Relaxed structures from a DFT study of these cases:
- P in place of one Ta atom 0.8 Å below the Si-terminated TaSi2(10-12) surface
- P in place of one Ta atom 1.2 Å below the Si-terminated TaSi2(10-12) surface
- P in place of one Ta atom 3.3 Å below the Si-terminated TaSi2(10-12) surface
- P in place of one Ta atom 4.2 Å below the Si-terminated TaSi2(10-12) surface

They can include metastable forms, forms that only their symmetry keeps from distorting, and reference structures, such as a clean host or a free molecule. Many lattices were held, and may come from another functional. Learned potentials proposed many of the starting structures, and made any amorphous part.

A slab (1 P, 52 Si and 23 Ta atoms), relaxed in rev-vdW-DF2 with the first 24 atoms held:
76
Lattice="9.6002 0 0 0 10.607 0 0 0 23.9" pbc="T T F"
Si 1.147 6.573 5.538
Si 5.947 6.573 5.538
Si 3.547 10.157 5.5
Si 8.347 10.157 5.5
Si 2.4 2.47 5.988
Si 7.2 2.47 5.988
Si 3.654 5.536 6.361
Si 8.454 5.536 6.361
Ta 1.2 9.047 6.38
Ta 6 9.047 6.38
Ta 0 1.433 6.81
Ta 4.8 1.433 6.81
Ta 1.2 4.425 7.24
Ta 6 4.425 7.24
Si 3.654 7.937 7.259
Si 8.454 7.937 7.259
Si 2.4 0.395 7.632
Si 7.2 0.395 7.632
Si 3.547 3.315 8.12
Si 8.347 3.315 8.12
Si 1.147 6.899 8.082
Si 5.947 6.899 8.082
Si 0 9.819 8.569
Si 4.8 9.819 8.569
Si 1.256 2.264 8.922
Si 6.05 2.261 8.932
Ta 3.594 5.79 8.972
Ta 8.389 5.787 8.991
Ta 2.393 8.768 9.417
Ta 7.186 8.774 9.41
Ta 3.599 1.165 9.832
Ta 8.394 1.153 9.823
Si 1.257 4.668 9.811
Si 6.034 4.666 9.835
Si -0.001 7.76 10.23
Si 4.796 7.756 10.227
Si 1.15 0.059 10.7
Si 5.936 0.057 10.718
Si 8.339 3.63 10.67
Si 3.565 3.655 10.674
Si 2.386 6.597 11.136
Si 7.161 6.559 11.154
Ta 1.195 2.546 11.544
Ta 6 2.545 11.559
Si 8.437 9.638 11.56
Si 3.654 9.658 11.56
Ta 0.003 5.538 11.915
Ta 4.808 5.546 12.012
Si 8.466 1.437 12.423
Ta 5.996 8.487 12.438
Ta 1.189 8.575 12.433
Si 3.662 1.475 12.45
Si 2.404 4.482 12.742
Si 7.257 4.499 12.866
Si 8.372 7.414 13.217
Si 1.13 0.446 13.255
Si 5.934 0.36 13.307
Si 3.491 7.44 13.291
Si 9.524 3.431 13.73
Si 4.796 3.289 13.849
Si 1.326 6.369 14.051
Ta 3.547 9.903 14.149
Ta 8.358 9.87 14.136
Si 5.883 6.44 14.314
Ta 7.18 2.241 14.476
Ta 2.33 2.342 14.503
Ta 3.529 5.28 14.877
Si 5.988 8.979 15.092
Si 1.169 9.45 15.228
Si 4.879 1.237 15.379
Si 0.018 1.308 15.358
Si 7.128 4.695 15.405
Si 9.348 7.529 15.428
Si 1.179 4.422 15.659
Si 3.963 7.705 15.698
P 8.918 5.526 16.596

A slab (1 P, 52 Si and 23 Ta atoms), relaxed in rev-vdW-DF2 with the first 24 atoms held:
76
Lattice="9.6002 0 0 0 10.607 0 0 0 23.9" pbc="T T F"
Si 1.147 6.573 5.538
Si 5.947 6.573 5.538
Si 3.547 10.157 5.5
Si 8.347 10.157 5.5
Si 2.4 2.47 5.988
Si 7.2 2.47 5.988
Si 3.654 5.536 6.361
Si 8.454 5.536 6.361
Ta 1.2 9.047 6.38
Ta 6 9.047 6.38
Ta 0 1.433 6.81
Ta 4.8 1.433 6.81
Ta 1.2 4.425 7.24
Ta 6 4.425 7.24
Si 3.654 7.937 7.259
Si 8.454 7.937 7.259
Si 2.4 0.395 7.632
Si 7.2 0.395 7.632
Si 3.547 3.315 8.12
Si 8.347 3.315 8.12
Si 1.147 6.899 8.082
Si 5.947 6.899 8.082
Si 0 9.819 8.569
Si 4.8 9.819 8.569
Si 1.259 2.265 8.92
Si 6.056 2.265 8.923
Ta 3.586 5.795 8.98
Ta 8.396 5.789 8.993
Ta 2.396 8.761 9.419
Ta 7.189 8.779 9.407
Ta 3.598 1.164 9.827
Ta 8.4 1.153 9.816
Si 1.251 4.671 9.821
Si 6.041 4.665 9.832
Si 4.794 7.755 10.232
Si 0.004 7.76 10.253
Si 1.146 0.04 10.699
Si 5.931 0.062 10.704
Si 8.332 3.643 10.684
Si 3.563 3.655 10.661
Si 7.147 6.571 11.138
Si 2.378 6.605 11.163
Ta 1.216 2.54 11.527
Ta 6.005 2.548 11.529
Si 8.437 9.634 11.548
Si 3.647 9.641 11.564
Ta 0 5.546 11.945
Ta 4.796 5.547 11.991
Si 3.684 1.448 12.428
Si 8.483 1.445 12.411
Ta 5.998 8.53 12.421
Ta 1.133 8.518 12.542
Si 2.421 4.488 12.762
Si 7.238 4.477 12.912
Si 1.158 0.452 13.206
Si 5.965 0.399 13.283
Si 3.457 7.415 13.347
Si 8.271 7.377 13.276
Si 9.541 3.451 13.686
Si 4.841 3.264 13.837
Ta 3.603 9.909 14.138
Ta 8.376 9.911 14.09
Si 1.274 6.292 14.186
Si 5.923 6.519 14.183
Ta 2.387 2.331 14.474
Ta 7.268 2.307 14.512
Ta 3.604 5.235 14.936
Si 6.022 9.082 15.111
Si 1.244 9.608 15.233
Si 0.088 1.264 15.315
Si 4.921 1.24 15.373
Si 9.415 7.758 15.391
Si 6.327 4.589 15.523
Si 1.135 4.259 15.651
Si 4.125 7.688 15.703
P 8.3 3.817 16.386

A slab (1 P, 52 Si and 23 Ta atoms), relaxed in rev-vdW-DF2 with the first 24 atoms held:
76
Lattice="9.6002 0 0 0 10.607 0 0 0 23.9" pbc="T T F"
Si 1.147 6.573 5.538
Si 5.947 6.573 5.538
Si 3.547 10.157 5.5
Si 8.347 10.157 5.5
Si 2.4 2.47 5.988
Si 7.2 2.47 5.988
Si 3.654 5.536 6.361
Si 8.454 5.536 6.361
Ta 1.2 9.047 6.38
Ta 6 9.047 6.38
Ta 0 1.433 6.81
Ta 4.8 1.433 6.81
Ta 1.2 4.425 7.24
Ta 6 4.425 7.24
Si 3.654 7.937 7.259
Si 8.454 7.937 7.259
Si 2.4 0.395 7.632
Si 7.2 0.395 7.632
Si 3.547 3.315 8.12
Si 8.347 3.315 8.12
Si 1.147 6.899 8.082
Si 5.947 6.899 8.082
Si 0 9.819 8.569
Si 4.8 9.819 8.569
Si 6.054 2.263 8.924
Si 1.244 2.266 8.951
Ta 3.589 5.786 8.978
Ta 8.393 5.79 8.975
Ta 2.387 8.778 9.41
Ta 7.192 8.765 9.402
Ta 3.599 1.166 9.822
Ta 8.399 1.156 9.82
Si 1.244 4.677 9.827
Si 6.046 4.679 9.826
Si 4.795 7.755 10.216
Si 9.588 7.752 10.222
Si 1.125 0.075 10.699
Si 5.943 0.055 10.706
Si 8.348 3.646 10.724
Si 3.529 3.651 10.7
Si 2.378 6.58 11.146
Si 7.185 6.557 11.169
Ta 5.994 2.542 11.513
Si 3.666 9.646 11.546
Ta 1.152 2.553 11.609
Si 8.455 9.639 11.551
Ta 0.008 5.576 11.951
Ta 4.797 5.57 11.952
Si 3.669 1.446 12.407
Ta 1.196 8.522 12.414
Ta 5.984 8.54 12.402
Si 8.298 1.453 12.469
Si 2.367 4.517 12.8
Si 7.204 4.491 12.834
Si 1.173 0.385 13.225
Si 6.047 0.454 13.312
Si 3.526 7.415 13.265
Si 8.333 7.406 13.3
Si 4.938 3.242 13.838
Si 9.485 3.075 14.044
Ta 3.583 9.883 14.12
Ta 8.395 9.916 14.141
Si 6.006 6.441 14.207
Si 1.194 6.37 14.252
Ta 2.461 2.34 14.45
Ta 3.653 5.238 14.896
Ta 8.411 5.286 14.958
Si 6.02 8.882 15.033
Si 1.216 8.921 15.087
Si 4.809 1.235 15.293
P 8.218 1.492 15.506
Si 0.749 0.756 15.581
Si 1.214 4.377 15.734
Si 3.879 7.703 15.669
Si 8.784 7.684 15.709
Si 6.027 4.594 15.782

A slab (1 P, 52 Si and 23 Ta atoms), relaxed in rev-vdW-DF2 with the first 24 atoms held:
76
Lattice="9.6002 0 0 0 10.607 0 0 0 23.9" pbc="T T F"
Si 1.147 6.573 5.538
Si 5.947 6.573 5.538
Si 3.547 10.157 5.5
Si 8.347 10.157 5.5
Si 2.4 2.47 5.988
Si 7.2 2.47 5.988
Si 3.654 5.536 6.361
Si 8.454 5.536 6.361
Ta 1.2 9.047 6.38
Ta 6 9.047 6.38
Ta 0 1.433 6.81
Ta 4.8 1.433 6.81
Ta 1.2 4.425 7.24
Ta 6 4.425 7.24
Si 3.654 7.937 7.259
Si 8.454 7.937 7.259
Si 2.4 0.395 7.632
Si 7.2 0.395 7.632
Si 3.547 3.315 8.12
Si 8.347 3.315 8.12
Si 1.147 6.899 8.082
Si 5.947 6.899 8.082
Si 0 9.819 8.569
Si 4.8 9.819 8.569
Si 1.25 2.266 8.937
Si 6.054 2.261 8.924
Ta 3.589 5.789 8.978
Ta 8.391 5.788 8.971
Ta 2.387 8.776 9.414
Ta 7.191 8.765 9.4
Ta 3.6 1.166 9.828
Ta 8.396 1.156 9.835
Si 1.248 4.675 9.824
Si 6.045 4.678 9.824
Si 9.589 7.75 10.223
Si 4.794 7.756 10.213
Si 5.942 0.049 10.708
Si 1.125 0.062 10.711
Si 8.336 3.646 10.71
Si 3.536 3.656 10.693
Si 2.375 6.581 11.15
Si 7.188 6.558 11.161
Ta 5.984 2.537 11.51
Ta 1.172 2.554 11.57
Si 3.664 9.649 11.56
Si 8.448 9.642 11.554
Ta 4.799 5.579 11.944
Ta 0.015 5.553 11.96
Si 3.657 1.448 12.423
Ta 1.191 8.523 12.42
Ta 5.984 8.535 12.403
Si 8.303 1.48 12.494
Si 2.394 4.512 12.796
Si 7.173 4.5 12.819
Si 1.154 0.386 13.269
Si 6.056 0.454 13.313
Si 3.527 7.416 13.269
Si 8.339 7.394 13.294
Si 4.935 3.241 13.84
Si 9.571 3.275 13.812
Ta 3.59 9.882 14.143
Si 5.998 6.419 14.205
Ta 8.374 9.897 14.172
Si 1.207 6.388 14.268
Ta 2.432 2.332 14.484
Ta 3.652 5.224 14.906
Ta 8.409 5.277 14.941
Si 6.016 8.806 15.025
Si 1.204 8.983 15.083
Si 4.808 1.252 15.294
Si 0.523 0.909 15.564
Si 1.191 4.364 15.74
Si 3.887 7.682 15.681
Si 8.807 7.676 15.709
P 7.888 1.103 15.791
Si 6.035 4.57 15.78

A slab (1 P, 52 Si and 23 Ta atoms), relaxed in rev-vdW-DF2 with the first 24 atoms held:
76
Lattice="9.6002 0 0 0 10.607 0 0 0 23.9" pbc="T T F"
Si 1.147 6.573 5.538
Si 5.947 6.573 5.538
Si 3.547 10.157 5.5
Si 8.347 10.157 5.5
Si 2.4 2.47 5.988
Si 7.2 2.47 5.988
Si 3.654 5.536 6.361
Si 8.454 5.536 6.361
Ta 1.2 9.047 6.38
Ta 6 9.047 6.38
Ta 0 1.433 6.81
Ta 4.8 1.433 6.81
Ta 1.2 4.425 7.24
Ta 6 4.425 7.24
Si 3.654 7.937 7.259
Si 8.454 7.937 7.259
Si 2.4 0.395 7.632
Si 7.2 0.395 7.632
Si 3.547 3.315 8.12
Si 8.347 3.315 8.12
Si 1.147 6.899 8.082
Si 5.947 6.899 8.082
Si 0 9.819 8.569
Si 4.8 9.819 8.569
Si 1.252 2.265 8.927
Si 6.057 2.264 8.917
Ta 3.592 5.79 8.975
Ta 8.391 5.791 8.972
Ta 2.391 8.771 9.409
Ta 7.193 8.763 9.411
Ta 3.604 1.17 9.822
Ta 8.395 1.163 9.845
Si 1.244 4.682 9.82
Si 6.047 4.681 9.821
Si 9.589 7.747 10.224
Si 4.8 7.757 10.233
Si 5.94 0.047 10.713
Si 1.118 0.052 10.687
Si 8.331 3.641 10.71
Si 3.548 3.656 10.688
Si 2.378 6.567 11.146
Si 7.185 6.558 11.17
Ta 5.978 2.535 11.5
Si 3.659 9.643 11.548
Ta 1.184 2.543 11.554
Si 8.458 9.647 11.561
Ta 0.013 5.54 11.961
Ta 4.805 5.566 11.956
Si 3.642 1.444 12.404
Ta 1.19 8.516 12.411
Ta 5.988 8.531 12.438
Si 8.298 1.497 12.564
Si 2.408 4.498 12.784
Si 7.166 4.497 12.822
Si 1.088 0.42 13.181
Si 6.088 0.446 13.254
Si 3.527 7.397 13.278
Si 8.333 7.396 13.312
Si 0.011 3.278 13.787
Si 4.951 3.182 13.882
Ta 3.47 9.873 14.105
Si 6.015 6.4 14.231
Ta 8.372 9.881 14.178
Si 1.205 6.314 14.257
Ta 2.465 2.303 14.491
Ta 3.649 5.208 14.902
Ta 8.414 5.248 14.945
Si 1.224 8.777 15.07
Si 5.744 8.862 15.075
Si 4.937 1.082 15.284
Si 0.906 0.565 15.54
Si 1.182 4.299 15.747
Si 8.745 7.649 15.726
Si 3.646 7.67 15.722
Si 6.026 4.575 15.805
P 6.808 10.54 16.188

A slab (1 P, 52 Si and 23 Ta atoms), relaxed in rev-vdW-DF2 with the first 24 atoms held:
76
Lattice="9.6002 0 0 0 10.607 0 0 0 23.9" pbc="T T F"
Si 1.147 6.573 5.538
Si 5.947 6.573 5.538
Si 3.547 10.157 5.5
Si 8.347 10.157 5.5
Si 2.4 2.47 5.988
Si 7.2 2.47 5.988
Si 3.654 5.536 6.361
Si 8.454 5.536 6.361
Ta 1.2 9.047 6.38
Ta 6 9.047 6.38
Ta 0 1.433 6.81
Ta 4.8 1.433 6.81
Ta 1.2 4.425 7.24
Ta 6 4.425 7.24
Si 3.654 7.937 7.259
Si 8.454 7.937 7.259
Si 2.4 0.395 7.632
Si 7.2 0.395 7.632
Si 3.547 3.315 8.12
Si 8.347 3.315 8.12
Si 1.147 6.899 8.082
Si 5.947 6.899 8.082
Si 0 9.819 8.569
Si 4.8 9.819 8.569
Si 1.25 2.265 8.936
Si 6.051 2.262 8.943
Ta 3.575 5.782 8.972
Ta 8.382 5.785 8.985
Ta 2.392 8.765 9.414
Ta 7.198 8.767 9.377
Ta 3.611 1.153 9.846
Ta 8.397 1.172 9.823
Si 1.226 4.665 9.829
Si 6.044 4.676 9.847
Si 4.849 7.738 10.183
Si 9.568 7.764 10.211
Si 1.073 0.048 10.727
Si 5.99 0.051 10.728
Si 3.541 3.675 10.705
Si 8.326 3.658 10.69
Si 2.337 6.562 11.136
Si 7.131 6.687 11.129
Si 3.484 9.722 11.545
Ta 1.203 2.542 11.552
Ta 5.995 2.544 11.571
Si 8.396 9.636 11.568
Ta 4.758 5.627 11.995
Ta 9.562 5.566 11.967
Si 8.457 1.443 12.426
Si 3.656 1.459 12.447
Ta 1.143 8.516 12.421
P 5.111 8.222 12.525
Si 2.338 4.512 12.807
Si 7.152 4.533 12.782
Si 6.021 0.317 13.348
Si 1.161 0.362 13.327
Si 8.32 7.435 13.287
Si 3.187 7.271 13.42
Si 4.78 3.283 13.825
Si 9.574 3.273 13.804
Ta 3.549 9.799 14.121
Ta 8.397 9.885 14.139
Si 5.944 6.264 14.407
Si 1.069 6.395 14.375
Ta 2.375 2.297 14.494
Ta 7.172 2.309 14.488
Si 6.089 8.741 14.611
Ta 8.356 5.243 14.918
Ta 3.554 5.221 14.97
Si 1.179 8.905 15.109
Si 0.056 1.234 15.344
Si 4.825 1.263 15.292
Si 1.125 4.302 15.73
Si 3.92 7.694 15.703
Si 8.762 7.685 15.727
Si 5.929 4.253 15.792

A slab (1 P, 52 Si and 23 Ta atoms), relaxed in rev-vdW-DF2 with the first 24 atoms held:
76
Lattice="9.6002 0 0 0 10.607 0 0 0 23.9" pbc="T T F"
Si 1.147 6.573 5.538
Si 5.947 6.573 5.538
Si 3.547 10.157 5.5
Si 8.347 10.157 5.5
Si 2.4 2.47 5.988
Si 7.2 2.47 5.988
Si 3.654 5.536 6.361
Si 8.454 5.536 6.361
Ta 1.2 9.047 6.38
Ta 6 9.047 6.38
Ta 0 1.433 6.81
Ta 4.8 1.433 6.81
Ta 1.2 4.425 7.24
Ta 6 4.425 7.24
Si 3.654 7.937 7.259
Si 8.454 7.937 7.259
Si 2.4 0.395 7.632
Si 7.2 0.395 7.632
Si 3.547 3.315 8.12
Si 8.347 3.315 8.12
Si 1.147 6.899 8.082
Si 5.947 6.899 8.082
Si 0 9.819 8.569
Si 4.8 9.819 8.569
Si 6.04 2.246 8.949
Si 1.247 2.262 8.933
Ta 3.598 5.79 8.961
Ta 8.377 5.787 8.988
Ta 2.404 8.763 9.428
Ta 7.199 8.78 9.367
Ta 3.598 1.154 9.828
Ta 8.402 1.167 9.822
Si 1.248 4.671 9.817
Si 6.055 4.667 9.834
Si 9.564 7.757 10.204
Si 4.879 7.726 10.36
Si 5.938 -0.001 10.747
Si 1.13 0.053 10.729
Si 3.541 3.65 10.689
Si 8.335 3.657 10.679
Si 2.408 6.581 11.144
Si 7.071 6.732 11.163
Ta 1.196 2.551 11.54
Si 3.706 9.638 11.545
Ta 6.01 2.512 11.579
Si 8.418 9.632 11.56
Ta 9.581 5.57 11.941
Ta 4.782 5.524 11.973
Si 3.634 1.445 12.413
Si 8.459 1.426 12.423
Ta 1.177 8.514 12.361
Si 2.357 4.524 12.782
Si 7.171 4.516 12.763
Si 8.317 7.434 13.208
Si 5.96 0.316 13.325
Si 1.158 0.363 13.314
Si 3.507 7.424 13.29
Si 4.788 3.315 13.806
Si 9.58 3.271 13.802
Ta 3.559 9.891 14.094
Ta 8.372 9.867 14.138
Si 1.154 6.448 14.229
Si 5.975 6.425 14.256
Ta 2.389 2.318 14.477
Ta 7.177 2.321 14.473
P 6.001 8.794 14.584
Ta 3.566 5.29 14.918
Ta 8.378 5.275 14.872
Si 1.186 8.87 15.012
Si 0.048 1.258 15.336
Si 4.799 1.214 15.386
Si 8.704 7.683 15.634
Si 1.165 4.381 15.678
Si 5.952 4.391 15.711
Si 3.401 7.804 15.796
Si 4.989 9.558 16.499

A slab (1 P, 52 Si and 23 Ta atoms), relaxed in rev-vdW-DF2 with the first 24 atoms held:
76
Lattice="9.6002 0 0 0 10.607 0 0 0 23.9" pbc="T T F"
Si 1.147 6.573 5.538
Si 5.947 6.573 5.538
Si 3.547 10.157 5.5
Si 8.347 10.157 5.5
Si 2.4 2.47 5.988
Si 7.2 2.47 5.988
Si 3.654 5.536 6.361
Si 8.454 5.536 6.361
Ta 1.2 9.047 6.38
Ta 6 9.047 6.38
Ta 0 1.433 6.81
Ta 4.8 1.433 6.81
Ta 1.2 4.425 7.24
Ta 6 4.425 7.24
Si 3.654 7.937 7.259
Si 8.454 7.937 7.259
Si 2.4 0.395 7.632
Si 7.2 0.395 7.632
Si 3.547 3.315 8.12
Si 8.347 3.315 8.12
Si 1.147 6.899 8.082
Si 5.947 6.899 8.082
Si 0 9.819 8.569
Si 4.8 9.819 8.569
Si 1.265 2.268 8.924
Si 5.977 2.21 9.014
Ta 3.6 5.795 8.969
Ta 8.382 5.772 8.987
Ta 2.395 8.766 9.41
Ta 7.196 8.787 9.411
Ta 3.586 1.153 9.812
Si 1.295 4.664 9.834
Si 6.026 4.663 9.836
Ta 8.397 1.153 9.877
Si 0.002 7.753 10.209
Si 4.807 7.768 10.2
Si 1.157 0.045 10.728
Si 5.92 0.124 10.687
Si 3.618 3.651 10.692
Si 8.452 3.666 10.663
Si 2.399 6.578 11.144
Si 7.197 6.607 11.132
Ta 1.256 2.548 11.548
Si 3.66 9.639 11.556
Si 8.472 9.605 11.568
P 6.746 2.199 11.865
Ta 0.016 5.573 11.972
Ta 4.831 5.623 11.969
Si 3.65 1.453 12.368
Ta 1.204 8.501 12.404
Ta 6 8.552 12.388
Si 8.788 1.295 12.535
Si 2.422 4.549 12.775
Si 7.147 4.549 12.767
Si 3.552 7.431 13.283
Si 8.343 7.412 13.282
Si 1.317 0.3 13.442
Si 6.104 0.195 13.641
Si 4.887 3.445 13.652
Si 0.083 3.332 13.785
Ta 3.666 9.887 14.118
Ta 8.491 9.853 14.172
Si 1.23 6.43 14.297
Si 6.026 6.438 14.307
Ta 7.275 2.344 14.395
Ta 2.48 2.364 14.449
Ta 3.638 5.28 14.936
Ta 8.438 5.253 14.914
Si 1.296 8.834 15.07
Si 6.092 8.794 15.101
Si 4.894 1.492 15.237
Si 0.113 1.342 15.339
Si 1.23 4.357 15.716
Si 6.01 4.351 15.704
Si 3.865 7.713 15.701
Si 8.747 7.66 15.696

A slab (1 P, 52 Si and 23 Ta atoms), relaxed in rev-vdW-DF2 with the first 24 atoms held:
76
Lattice="9.6002 0 0 0 10.607 0 0 0 23.9" pbc="T T F"
Si 1.147 6.573 5.538
Si 5.947 6.573 5.538
Si 3.547 10.157 5.5
Si 8.347 10.157 5.5
Si 2.4 2.47 5.988
Si 7.2 2.47 5.988
Si 3.654 5.536 6.361
Si 8.454 5.536 6.361
Ta 1.2 9.047 6.38
Ta 6 9.047 6.38
Ta 0 1.433 6.81
Ta 4.8 1.433 6.81
Ta 1.2 4.425 7.24
Ta 6 4.425 7.24
Si 3.654 7.937 7.259
Si 8.454 7.937 7.259
Si 2.4 0.395 7.632
Si 7.2 0.395 7.632
Si 3.547 3.315 8.12
Si 8.347 3.315 8.12
Si 1.147 6.899 8.082
Si 5.947 6.899 8.082
Si 0 9.819 8.569
Si 4.8 9.819 8.569
Si 1.245 2.266 8.924
Si 6.084 2.215 8.979
Ta 3.572 5.797 8.986
Ta 8.373 5.778 8.991
Ta 2.39 8.769 9.416
Ta 7.194 8.761 9.411
Ta 8.411 1.136 9.817
Ta 3.605 1.196 9.839
Si 1.132 4.698 9.808
Si 6.043 4.76 9.797
Si 4.808 7.754 10.211
Si 9.585 7.759 10.222
Si 3.303 3.759 10.625
Si 1.126 0.059 10.731
Si 6.025 0.131 10.698
Si 8.317 3.625 10.726
Si 2.361 6.58 11.157
Si 7.189 6.569 11.186
P 5.272 2.755 11.349
Si 3.68 9.644 11.526
Ta 1.166 2.559 11.558
Si 8.458 9.655 11.57
Ta 4.794 5.523 11.964
Ta 9.592 5.567 12.003
Si 3.493 1.37 12.417
Si 8.385 1.482 12.449
Ta 1.195 8.524 12.407
Ta 5.992 8.553 12.39
Si 7.159 4.394 12.842
Si 2.348 4.538 12.829
Si 3.547 7.413 13.253
Si 8.324 7.421 13.299
Si 1.152 0.379 13.356
Si 6.083 0.31 13.486
Si 0.015 3.296 13.83
Si 4.919 3.36 13.864
Ta 3.597 9.888 14.087
Ta 8.435 9.865 14.17
Si 6.02 6.431 14.266
Si 1.204 6.454 14.32
Ta 2.444 2.355 14.483
Ta 7.247 2.335 14.614
Ta 3.629 5.282 14.928
Ta 8.422 5.277 14.951
Si 1.251 8.892 15.05
Si 6.041 8.869 15.049
Si 4.838 1.349 15.285
Si 0.097 1.302 15.362
Si 1.209 4.37 15.721
Si 3.877 7.726 15.658
Si 8.715 7.701 15.703
Si 6.014 4.443 15.798

A slab (1 P, 52 Si and 23 Ta atoms), relaxed in rev-vdW-DF2 with the first 24 atoms held:
76
Lattice="9.6002 0 0 0 10.607 0 0 0 23.9" pbc="T T F"
Si 1.147 6.573 5.538
Si 5.947 6.573 5.538
Si 3.547 10.157 5.5
Si 8.347 10.157 5.5
Si 2.4 2.47 5.988
Si 7.2 2.47 5.988
Si 3.654 5.536 6.361
Si 8.454 5.536 6.361
Ta 1.2 9.047 6.38
Ta 6 9.047 6.38
Ta 0 1.433 6.81
Ta 4.8 1.433 6.81
Ta 1.2 4.425 7.24
Ta 6 4.425 7.24
Si 3.654 7.937 7.259
Si 8.454 7.937 7.259
Si 2.4 0.395 7.632
Si 7.2 0.395 7.632
Si 3.547 3.315 8.12
Si 8.347 3.315 8.12
Si 1.147 6.899 8.082
Si 5.947 6.899 8.082
Si 0 9.819 8.569
Si 4.8 9.819 8.569
Si 1.248 2.268 8.934
Ta 3.589 5.796 8.965
Ta 8.378 5.775 8.986
Si 6.002 2.225 9.072
Ta 2.39 8.768 9.408
Ta 7.188 8.781 9.406
Ta 8.431 1.145 9.802
Ta 3.587 1.157 9.823
Si 1.236 4.658 9.822
Si 6.051 4.614 9.866
Si 4.807 7.77 10.209
Si 9.579 7.759 10.213
Si 3.536 3.655 10.638
Si 1.15 0.068 10.725
Si 5.992 0.212 10.659
Si 8.272 3.622 10.681
Si 2.372 6.585 11.124
Si 7.16 6.593 11.145
Si 3.662 9.646 11.532
Ta 1.21 2.554 11.565
Si 8.464 9.671 11.55
Ta 4.782 5.555 11.975
Ta 9.578 5.555 11.957
Si 3.695 1.452 12.424
Si 8.398 1.477 12.401
Ta 1.201 8.522 12.395
Ta 6.007 8.578 12.411
Si 7.168 4.438 12.772
Si 2.341 4.541 12.751
Si 5.972 0.49 13.174
Si 1.183 0.371 13.328
P 4.92 3.343 13.345
Si 3.553 7.44 13.254
Si 8.346 7.438 13.257
Si 9.567 3.299 13.793
Ta 3.625 9.898 14.101
Si 6.02 6.372 14.184
Si 1.239 6.455 14.246
Ta 8.355 9.905 14.152
Ta 7.158 2.345 14.517
Ta 2.37 2.396 14.452
Ta 3.659 5.191 14.844
Ta 8.433 5.312 14.92
Si 1.237 8.947 15.037
Si 6.039 8.72 15.073
Si 0.079 1.306 15.327
Si 5.687 0.466 15.589
Si 4.708 2.751 15.615
Si 1.169 4.416 15.683
Si 3.935 7.627 15.671
Si 8.689 7.751 15.667
Si 6.179 4.606 15.926
